Relaxed surfaces of Ti4B7Zn2Cd2 (P-3m1)

Miller indices refer to the conventional cell with roughly a = 3.0 Å, c = 43.8 Å. A slab's termination, or an adsorbate's site, needn't be the most stable one. Unless it was free, the lattice is the bulk crystal's, which may come from another functional.

A (01-11) slab (56 B, 16 Cd, 32 Ti and 16 Zn atoms), relaxed in r2SCAN with the first 54 atoms held:
120
Lattice="3.0213 0 0 -1.5106 43.2669 0 0 0 27.1883" pbc="T T F"
B 1.511 0.264 11.418
Zn 1.511 28.127 11.477
Ti 0 11.526 11.609
B 0 40.313 11.613
Ti 0 8.371 11.8
Cd 1.511 23.228 11.774
B 0 37.093 11.808
Ti 0 5.14 11.996
B 0 33.867 12.003
Cd 1.511 18.011 12.09
Ti 0 1.928 12.191
Zn 0 30.143 12.229
Zn 1.511 13.756 12.348
Ti 1.511 41.972 12.386
Cd 0 25.888 12.487
B 1.511 10.032 12.573
Ti 1.511 38.76 12.581
B 1.511 6.807 12.769
Cd 0 20.672 12.803
Ti 1.511 35.529 12.776
B 1.511 3.587 12.964
Ti 1.511 32.373 12.967
Zn 0 15.773 13.099
B 1.511 0.369 13.159
B 0 10.099 13.443
B 0 40.417 13.354
B 0 37.196 13.549
B 0 6.862 13.639
B 0 33.959 13.745
B 0 3.641 13.834
B 0 0.422 14.029
Zn 0 28.285 14.089
Ti 1.511 11.685 14.221
B 1.511 40.471 14.224
Ti 1.511 8.529 14.412
Cd 0 23.386 14.386
B 1.511 37.252 14.419
Ti 1.511 5.298 14.608
B 1.511 34.026 14.615
Cd 0 18.17 14.702
Ti 1.511 2.086 14.802
Zn 1.511 30.302 14.84
Zn 0 13.915 14.96
Ti 0 42.13 14.998
Cd 1.511 26.047 15.098
B 0 10.191 15.185
Ti 0 38.918 15.192
B 0 6.965 15.381
Cd 1.511 20.83 15.414
Ti 0 35.688 15.388
B 0 3.745 15.576
Ti 0 32.532 15.579
Zn 1.511 15.931 15.711
B 0 0.527 15.771
B 1.511 9.799 7.646
B 1.51 0.119 8.193
B 0 9.815 8.162
B 0 40.111 8.37
B 0 36.857 8.591
B 0 0.196 8.725
B 1.511 40.148 8.922
Ti 1.511 11.442 9.088
B 1.511 36.84 9.126
Ti 1.511 8.242 9.236
Cd 1.509 20.497 9.244
Cd -0.001 23.073 9.158
Zn -0.001 28.032 9.321
Cd 1.51 25.68 9.374
Ti 1.511 4.997 9.521
Cd -0.001 17.939 9.461
Ti 1.511 1.808 9.647
Zn 1.51 30.12 9.666
Ti 0 41.841 9.784
Zn -0.001 13.689 9.902
B 0 9.889 9.955
Ti 0 38.579 9.985
B 0 6.632 10.122
Ti 0 35.344 10.248
B 0 3.462 10.329
Zn 1.51 15.713 10.407
Ti 0 32.234 10.439
B 0 0.236 10.534
B 1.511 40.261 10.724
B 1.511 9.932 10.83
B 1.511 37.016 10.926
B 1.511 6.707 11
B 1.511 33.792 11.13
B 1.511 3.493 11.211
B 1.511 40.575 15.977
B 1.511 10.262 16.059
B 1.511 37.356 16.19
B 1.511 7.036 16.263
B 1.511 34.128 16.358
B 1.511 3.775 16.46
B 1.511 0.546 16.66
Ti 0 11.822 16.75
Zn 1.512 28.345 16.781
Ti 0 8.704 16.943
B 0 40.63 16.867
B 0 37.439 17.069
Ti 0 5.455 17.216
B 0 34.173 17.234
Ti 0 2.211 17.349
Zn 0.001 30.371 17.287
Zn 1.511 13.937 17.519
Ti 1.511 42.269 17.479
Cd 0.001 26.118 17.727
Ti 1.511 39.083 17.681
Cd 1.511 18.377 17.813
Zn 0 16.024 17.868
Cd 1.512 23.56 17.942
Cd 0.001 20.984 18.03
Ti 1.511 35.823 17.952
B 1.511 7.208 18.066
Ti 1.511 32.619 18.101
B 1.511 3.824 18.27
B 0 7.183 18.603
B 0 3.916 18.802
B 0 34.247 19.028
B 1.511 34.261 19.542

A (10-10) slab (56 B, 16 Cd, 32 Ti and 16 Zn atoms), relaxed in r2SCAN with the first 60 atoms held:
120
Lattice="3.0213 0 0 0 43.1877 0 0 0 26.0382" pbc="T T F"
B 1.511 0 10.839
B 1.511 3.225 10.839
B 1.511 6.452 10.839
B 1.511 9.695 10.839
Zn 1.511 15.379 10.839
Cd 1.511 20.287 10.839
Cd 1.511 25.513 10.839
Zn 1.511 29.776 10.839
B 1.511 33.507 10.839
B 1.511 36.739 10.839
B 1.511 39.964 10.839
Ti 0 1.614 11.711
Ti 0 4.832 11.711
Ti 0 8.069 11.711
Ti 0 11.231 11.711
Ti 0 31.957 11.711
Ti 0 35.119 11.711
Ti 0 38.355 11.711
Ti 0 41.574 11.711
B 1.511 0 12.583
B 1.511 3.224 12.583
B 1.511 6.449 12.583
B 1.511 9.681 12.583
Zn 1.511 13.412 12.583
Cd 1.511 17.675 12.583
Cd 1.511 22.9 12.583
Zn 1.511 27.808 12.583
B 1.511 33.493 12.583
B 1.511 36.736 12.583
B 1.511 39.963 12.583
B 0 0 13.455
B 0 3.225 13.455
B 0 6.452 13.455
B 0 9.695 13.455
Zn 0 15.379 13.455
Cd 0 20.287 13.455
Cd 0 25.513 13.455
Zn 0 29.776 13.455
B 0 33.507 13.455
B 0 36.739 13.455
B 0 39.964 13.455
Ti 1.511 1.614 14.327
Ti 1.511 4.832 14.327
Ti 1.511 8.069 14.327
Ti 1.511 11.231 14.327
Ti 1.511 31.957 14.327
Ti 1.511 35.119 14.327
Ti 1.511 38.355 14.327
Ti 1.511 41.574 14.327
B 0 0 15.199
B 0 3.224 15.199
B 0 6.449 15.199
B 0 9.681 15.199
Zn 0 13.412 15.199
Cd 0 17.675 15.199
Cd 0 22.9 15.199
Zn 0 27.808 15.199
B 0 33.493 15.199
B 0 36.736 15.199
B 0 39.963 15.199
B 1.511 9.719 7.647
B 1.511 36.713 7.609
B 1.511 39.989 7.608
Cd 0 25.344 8
Zn 1.511 27.714 8.102
B 0 36.657 8.143
B 0 40.048 8.144
B 0 9.709 8.163
Zn 0 29.796 8.495
Ti 1.511 38.356 9.097
Ti 1.511 1.629 9.229
Ti 1.511 4.822 9.228
Ti 1.511 8.08 9.155
Ti 1.511 11.281 9.173
Ti 1.511 31.946 9.189
Ti 1.511 35.094 9.174
Ti 1.511 41.603 9.161
Cd 0 22.818 9.791
B 0 0.037 9.95
B 0 3.225 9.941
B 0 6.421 9.943
Cd 0 17.714 9.939
B 0 9.691 9.96
B 0 33.483 9.957
B 0 36.72 9.953
B 0 39.988 9.953
Zn 0 13.465 10.068
Zn 0 27.744 10.325
Zn 1.511 15.452 15.697
Cd 1.511 20.237 16.042
Zn 1.511 29.728 15.974
B 1.511 3.222 16.09
B 1.511 6.474 16.085
B 1.511 9.709 16.08
B 1.511 33.495 16.077
B 1.511 36.757 16.093
B 1.511 39.933 16.087
B 1.511 43.162 16.083
Cd 1.511 25.606 16.286
Ti 0 38.349 16.795
Ti 0 1.588 16.933
Ti 0 4.857 16.929
Ti 0 8.102 16.863
Ti 0 11.239 16.855
Ti 0 31.905 16.866
Ti 0 35.104 16.883
Ti 0 41.54 16.872
Zn 1.511 13.406 17.535
B 1.511 3.225 17.896
B 1.511 6.541 17.892
Zn 0 15.513 17.908
Cd 1.511 23.031 17.949
B 1.511 33.478 17.873
B 1.511 43.093 17.891
B 0 3.228 18.448
B 0 6.493 18.425
Cd 1.511 17.83 18.351
B 0 33.469 18.39
B 0 43.137 18.427
Cd 0 20.499 18.689
